Relaxed structures from a DFT study of one impact of a neutral 5 eV Cl atom on bare Cu(111); incident along the normal, aimed at a point 0.1 Å from the highest Cu atom, on a line that passes 0.10 Å from Cu at the top and 1.36 Å from Cu 2.1 Å below the top

They can include metastable forms, forms that only their symmetry keeps from distorting, and reference structures, such as a clean host or a free molecule. Many lattices were held, and may come from another functional. Learned potentials proposed many of the starting structures, and made any amorphous part.

A slab after an impact (1 Cl and 155 Cu atoms), relaxed in r2SCAN with the first 31 atoms held:
156
Lattice="13.0813 5.035 0 -10.9011 8.8113 0 0 0 22.2" pbc="T T F"
Cu 0.727 1.259 2
Cu -1.453 2.518 2
Cu 2.907 2.518 2
Cu -3.634 3.776 2
Cu 0.727 3.776 2
Cu 5.087 3.776 2
Cu 9.448 3.776 2
Cu -5.814 5.035 2
Cu -1.454 5.035 2
Cu 2.907 5.035 2
Cu 7.267 5.035 2
Cu 11.628 5.035 2
Cu -3.634 6.294 2
Cu 0.727 6.294 2
Cu 5.087 6.294 2
Cu 9.448 6.294 2
Cu -5.814 7.552 2
Cu -1.454 7.552 2
Cu 2.907 7.552 2
Cu 7.267 7.553 2
Cu -7.994 8.811 2
Cu -3.634 8.811 2
Cu 0.727 8.811 2
Cu 5.087 8.811 2
Cu -5.814 10.07 2
Cu -1.453 10.07 2
Cu 2.907 10.07 2
Cu -3.634 11.329 2
Cu 0.727 11.329 2
Cu 5.087 11.329 2
Cu 2.907 12.587 2
Cu -0.727 1.262 4.087
Cu -2.906 2.518 4.08
Cu 1.451 2.515 4.092
Cu 5.819 2.518 4.082
Cu -0.722 3.783 4.084
Cu 3.632 3.776 4.082
Cu 7.993 3.78 4.08
Cu -2.905 5.03 4.083
Cu 1.459 5.034 4.082
Cu 5.808 5.03 4.08
Cu 10.179 5.035 4.083
Cu -5.082 6.299 4.082
Cu -0.732 6.293 4.084
Cu 3.634 6.3 4.082
Cu 7.996 6.295 4.076
Cu -7.263 7.549 4.084
Cu 1.452 7.546 4.08
Cu 5.819 7.55 4.079
Cu -2.908 7.551 4.079
Cu -9.438 8.818 4.094
Cu -5.095 8.813 4.085
Cu -0.723 8.816 4.079
Cu 3.63 8.812 4.08
Cu 7.989 8.818 4.079
Cu -7.269 10.078 4.09
Cu -2.91 10.065 4.084
Cu 1.458 10.074 4.086
Cu 5.81 10.067 4.08
Cu -0.733 11.331 4.082
Cu 3.634 11.335 4.084
Cu 1.459 12.592 4.086
Cu 0.004 0.005 6.181
Cu 2.177 1.262 6.191
Cu 0.005 2.516 6.176
Cu 4.352 2.517 6.169
Cu -2.184 3.779 6.158
Cu 2.182 3.778 6.17
Cu 6.54 3.774 6.154
Cu -4.362 5.035 6.156
Cu 0.004 5.023 6.168
Cu 4.364 5.034 6.157
Cu 8.715 5.032 6.153
Cu -6.546 6.299 6.159
Cu -2.177 6.3 6.156
Cu 2.174 6.293 6.155
Cu 6.539 6.298 6.151
Cu 10.904 6.296 6.161
Cu -4.36 7.55 6.155
Cu 4.356 7.548 6.154
Cu -8.717 7.564 6.174
Cu -0.001 7.553 6.153
Cu 8.724 7.552 6.152
Cu -6.543 8.818 6.172
Cu -2.188 8.813 6.153
Cu 2.179 8.817 6.154
Cu 6.54 8.812 6.153
Cu -4.373 10.072 6.167
Cu 0.002 10.067 6.155
Cu 4.365 10.068 6.156
Cu -2.176 11.329 6.155
Cu 2.194 11.345 6.172
Cu 0.002 12.589 6.158
Cu -1.454 2.517 8.239
Cu -3.632 3.782 8.232
Cu 5.09 3.785 8.233
Cu 9.444 3.775 8.229
Cu -5.811 5.029 8.23
Cu -1.454 5.038 8.231
Cu 2.904 5.033 8.232
Cu 7.275 5.033 8.227
Cu 11.616 5.032 8.238
Cu -3.639 6.296 8.23
Cu 0.725 6.3 8.229
Cu 5.086 6.295 8.227
Cu 9.441 6.299 8.228
Cu -1.455 7.547 8.23
Cu 7.263 7.549 8.23
Cu -5.813 7.551 8.231
Cu 2.906 7.55 8.228
Cu -3.628 8.816 8.229
Cu 0.716 8.81 8.23
Cu 5.082 8.813 8.23
Cu -1.456 10.073 8.23
Cu 2.899 10.061 8.23
Cu -3.639 11.324 8.228
Cu 0.727 11.329 8.231
Cu 5.084 11.325 8.234
Cu 0.732 1.269 8.295
Cu 2.911 2.514 8.286
Cu 0.737 3.764 8.286
Cu -8.004 8.815 8.289
Cu -5.837 10.073 8.279
Cu 2.911 12.606 8.292
Cu -0.775 1.264 10.307
Cu -2.928 2.514 10.309
Cu 5.837 2.529 10.305
Cu -0.749 3.791 10.316
Cu 3.665 3.823 10.3
Cu 7.993 3.78 10.31
Cu -2.909 5.029 10.312
Cu 5.827 5.048 10.306
Cu 10.165 5.031 10.314
Cu 1.449 5.066 10.308
Cu -5.077 6.286 10.31
Cu -0.739 6.3 10.312
Cu 3.636 6.311 10.309
Cu 7.994 6.296 10.308
Cu -7.243 7.512 10.299
Cu -2.905 7.548 10.31
Cu 5.819 7.549 10.309
Cu 1.449 7.553 10.31
Cu -5.068 8.799 10.305
Cu -0.726 8.813 10.313
Cu 3.628 8.807 10.309
Cu 7.988 8.813 10.312
Cu 5.81 10.05 10.308
Cu -2.902 10.06 10.309
Cu 1.445 10.062 10.311
Cu -0.741 11.324 10.31
Cu 3.632 11.309 10.308
Cu 1.429 12.568 10.316
Cu 1.433 2.571 10.401
Cu -9.48 8.774 10.403
Cu -7.212 10.069 10.397
Cl 2.185 1.269 12.253
